Relaxed surfaces of HfGaRuCo (F-43m)

Miller indices refer to the conventional cell with roughly a = 6.1 Å. A slab's termination, or an adsorbate's site, needn't be the most stable one. Unless it was free, the lattice is the bulk crystal's, which may come from another functional.

A (110) slab (5 Co, 5 Ga, 5 Hf and 5 Ru atoms), relaxed in r2SCAN:
20
Lattice="4.3203 0 0 0 6.1098 0 0 0 23.6405" pbc="T T F"
Ga 0 3.098 7.417
Hf 0 6.101 7.465
Ru 2.16 1.626 7.571
Co 2.16 4.479 7.661
Ga 2.16 0.007 9.609
Co 0 1.493 9.63
Ru 0 4.605 9.634
Hf 2.16 3.048 9.692
Ru 2.16 1.501 11.82
Ga 0 3.055 11.82
Co 2.16 4.59 11.82
Hf 0 6.093 11.82
Hf 2.16 3.048 13.949
Ga 2.16 0.007 14.031
Co 0 1.493 14.01
Ru 0 4.605 14.007
Co 2.16 4.479 15.98
Ru 2.16 1.626 16.07
Ga 0 3.098 16.223
Hf 0 6.101 16.175

A (310) slab (11 Co, 11 Ga, 11 Hf and 11 Ru atoms), relaxed in r2SCAN:
44
Lattice="6.1098 0 0 0 9.6604 0 0 0 24.6604" pbc="T T F"
Ga 3.04 9.544 7.602
Hf 6.086 9.549 7.603
Ru 1.513 4.906 7.676
Co 4.61 4.9 7.8
Hf 3.062 2.989 8.329
Ga 6.106 2.985 8.388
Ru 4.505 7.737 8.458
Co 1.574 7.818 8.549
Ru 1.519 1.013 9.334
Co 4.604 0.996 9.355
Hf 0.022 5.848 9.468
Ga 3.034 5.831 9.456
Co 1.556 3.846 10.351
Ru 4.555 3.847 10.361
Hf 3.066 8.714 10.418
Ga 6.106 8.688 10.395
Ga 3.061 1.927 11.329
Hf 6.108 1.939 11.321
Ru 1.538 6.779 11.416
Co 4.581 6.769 11.415
Co 1.523 0 12.33
Ru 4.607 0 12.33
Hf 3.069 4.83 12.33
Ga 6.105 4.83 12.33
Ru 1.538 2.881 13.244
Co 4.581 2.891 13.245
Ga 3.061 7.733 13.332
Hf 6.108 7.721 13.339
Hf 3.066 0.946 14.242
Ga 6.106 0.973 14.266
Co 1.556 5.814 14.309
Ru 4.555 5.814 14.299
Hf 0.022 3.813 15.193
Ga 3.034 3.829 15.204
Ru 1.519 8.647 15.326
Co 4.604 8.665 15.305
Co 1.574 1.843 16.111
Ru 4.505 1.923 16.202
Hf 3.062 6.672 16.331
Ga 6.106 6.675 16.272
Co 4.61 4.761 16.86
Ru 1.513 4.755 16.985
Ga 3.04 0.116 17.059
Hf 6.086 0.112 17.058

A (531) slab (10 Co, 10 Ga, 10 Hf and 10 Ru atoms), relaxed in r2SCAN with the first 16 atoms held:
40
Lattice="7.4829 0 0 -1.2472 7.3782 0 0 0 25.0692" pbc="T T F"
Ru 6.236 6.113 10.598
Ga 6.236 1.054 10.856
Co 4.989 3.373 11.115
Hf 3.741 5.692 11.373
Ru 3.741 0.632 11.631
Ga 2.494 2.951 11.889
Co 1.247 5.27 12.147
Hf 1.247 0.211 12.406
Ru 0 2.53 12.664
Ga 6.236 4.849 12.922
Co 4.989 7.167 13.18
Hf 4.989 2.108 13.438
Ru 3.741 4.427 13.696
Ga 2.494 6.746 13.955
Co 2.494 1.686 14.213
Hf 1.247 4.005 14.471
Ru 2.365 0.389 7.715
Ga 1.261 2.691 7.862
Co 0.004 4.97 8.284
Hf 6.18 7.331 8.286
Ru 6.318 2.385 8.594
Ga 4.999 4.646 8.736
Co 3.738 6.846 9.164
Hf 3.773 1.882 9.25
Ru 2.541 4.262 9.474
Ga 1.269 6.498 9.84
Co 1.246 1.414 10.086
Hf 0.032 3.775 10.376
Ru -0.026 6.359 14.733
Ga 0.014 1.297 14.952
Co 6.207 3.579 15.243
Hf 4.943 5.87 15.629
Ru 4.983 0.901 15.784
Ga 3.692 3.222 16.066
Co 2.377 5.434 16.151
Hf 2.496 0.469 16.568
Ru 1.172 2.899 16.754
Co 0.085 0.068 17.032
Ga 0.033 5.203 17.066
Hf 6.279 2.397 17.403

A (531) slab (10 Co, 10 Ga, 10 Hf and 10 Ru atoms), relaxed in r2SCAN with the first 16 atoms held:
40
Lattice="7.4829 0 0 -1.2472 7.3782 0 0 0 25.0692" pbc="T T F"
Ga 1.247 6.535 10.598
Co 1.247 1.476 10.856
Hf 0 3.795 11.115
Ru 6.236 6.113 11.373
Ga 6.236 1.054 11.631
Co 4.989 3.373 11.889
Hf 3.741 5.692 12.147
Ru 3.741 0.632 12.406
Ga 2.494 2.951 12.664
Co 1.247 5.27 12.922
Hf 1.247 0.211 13.18
Ru 0 2.53 13.438
Ga 6.236 4.849 13.696
Co 4.989 7.167 13.955
Hf 4.989 2.108 14.213
Ru 3.741 4.427 14.471
Ga 4.917 0.933 7.656
Co 3.698 3.042 8.046
Hf 2.517 5.433 8.077
Ru 2.581 0.44 8.352
Ga 1.272 2.742 8.443
Co 0.091 4.965 8.95
Hf -1.211 7.353 9.016
Ru 6.305 2.332 9.22
Ga 5.057 4.619 9.444
Co 3.765 6.909 9.807
Hf 3.77 1.894 10.137
Ru 2.529 4.236 10.335
Ga 2.504 6.762 14.746
Co 2.483 1.689 15.014
Hf 1.19 4.034 15.215
Ru -0.014 6.388 15.549
Ga -0.018 1.301 15.815
Co 6.14 3.515 15.955
Hf 4.971 5.883 16.311
Ru 4.964 0.916 16.482
Co 2.519 5.378 16.84
Ga 3.822 3.219 16.889
Hf 2.533 0.525 17.251
Ru 1.348 2.82 17.37

A (210) slab (16 Co, 16 Ga, 16 Hf and 16 Ru atoms), relaxed in r2SCAN:
64
Lattice="6.1098 0 0 0 13.6618 0 0 0 25.9295" pbc="T T F"
Ru 4.671 1.987 7.718
Co 1.449 1.983 7.825
Ga 3.025 0.056 8.082
Hf 0.015 13.601 8.169
Hf 3.034 6.732 8.27
Ga 6.096 6.728 8.281
Ru 1.449 4.813 8.855
Co 4.631 4.875 8.949
Ru 4.436 11.713 8.925
Co 1.692 11.722 9.01
Hf 0.009 9.688 9.392
Hf 3.078 2.768 9.525
Ga 3.023 9.622 9.467
Ga 6.102 2.773 9.601
Ru 1.518 0.695 10.234
Co 4.608 0.695 10.224
Co 1.543 7.561 10.177
Ru 4.576 7.581 10.154
Hf 0.01 5.485 10.935
Ga 3.047 5.459 10.894
Ga 6.102 12.293 10.874
Hf 3.057 12.323 10.979
Ru 1.485 10.22 11.543
Co 4.622 10.222 11.54
Co 1.532 3.417 11.618
Ru 4.585 3.424 11.617
Hf 0.008 1.361 12.277
Ga 3.064 1.372 12.274
Hf 3.06 8.225 12.273
Ga 6.1 8.206 12.274
Ru 1.557 6.163 12.946
Co 4.567 6.166 12.947
Co 1.512 12.961 12.982
Ru 4.612 12.963 12.983
Ga 0.009 4.093 13.656
Hf 3.063 4.104 13.653
Hf 0.005 10.902 13.657
Ga 3.045 10.92 13.656
Ru 1.53 2.041 14.313
Co 4.587 2.047 14.311
Co 1.567 8.905 14.39
Ru 4.539 8.907 14.387
Ga 6.102 0.006 15.036
Hf 0.002 6.803 14.951
Hf 3.065 13.641 14.994
Ga 3.047 6.834 15.055
Co 1.553 4.77 15.706
Ru 4.573 4.77 15.696
Ru 1.521 11.545 15.775
Co 4.598 11.565 15.752
Ga 3.047 2.692 16.329
Hf 0.023 2.696 16.405
Hf 3.064 9.438 16.537
Ga 6.078 9.505 16.462
Co 4.747 7.405 16.919
Co 1.577 0.59 16.98
Ru 1.381 7.414 17.005
Ru 4.503 0.651 17.074
Ga 3.042 12.399 17.649
Hf 6.089 12.395 17.66
Ga 6.08 5.408 17.847
Hf 3.07 5.525 17.76
Co 4.503 3.482 18.104
Ru 1.616 3.478 18.211

A (331) slab (8 Co, 8 Ga, 8 Hf and 8 Ru atoms), relaxed in r2SCAN with the first 12 atoms held:
32
Lattice="4.3203 0 0 2.1601 9.4158 0 0 0 25.863" pbc="T T F"
Ru 2.16 8.425 11.004
Hf 4.32 6.938 11.355
Co 2.16 5.451 11.705
Ga 4.32 3.965 12.055
Ru 2.16 2.478 12.406
Hf 4.32 0.991 12.756
Co 4.32 8.92 13.107
Ga 2.16 7.434 13.457
Ru 4.32 5.947 13.808
Hf 2.16 4.46 14.158
Co 4.32 2.973 14.508
Ga 2.16 1.487 14.859
Co 2.16 4.265 7.789
Ga 4.32 2.992 7.888
Ru 2.16 1.565 8.29
Hf 2.16 9.376 8.555
Ga 2.16 6.447 9.137
Co 4.32 7.867 9.063
Ru 4.32 5.036 9.522
Hf 2.16 3.501 10.006
Co 4.32 1.912 10.293
Ga 2.16 0.483 10.628
Ru 4.32 0.051 15.224
Hf 4.32 7.951 15.5
Co 2.16 6.44 15.917
Ga 4.32 4.958 16.302
Ru 2.16 3.506 16.598
Hf 4.32 1.985 17.048
Co 2.16 0.403 17.18
Ga 2.16 8.584 17.761
Ru 4.32 7.091 17.872
Hf 2.16 5.597 18.219
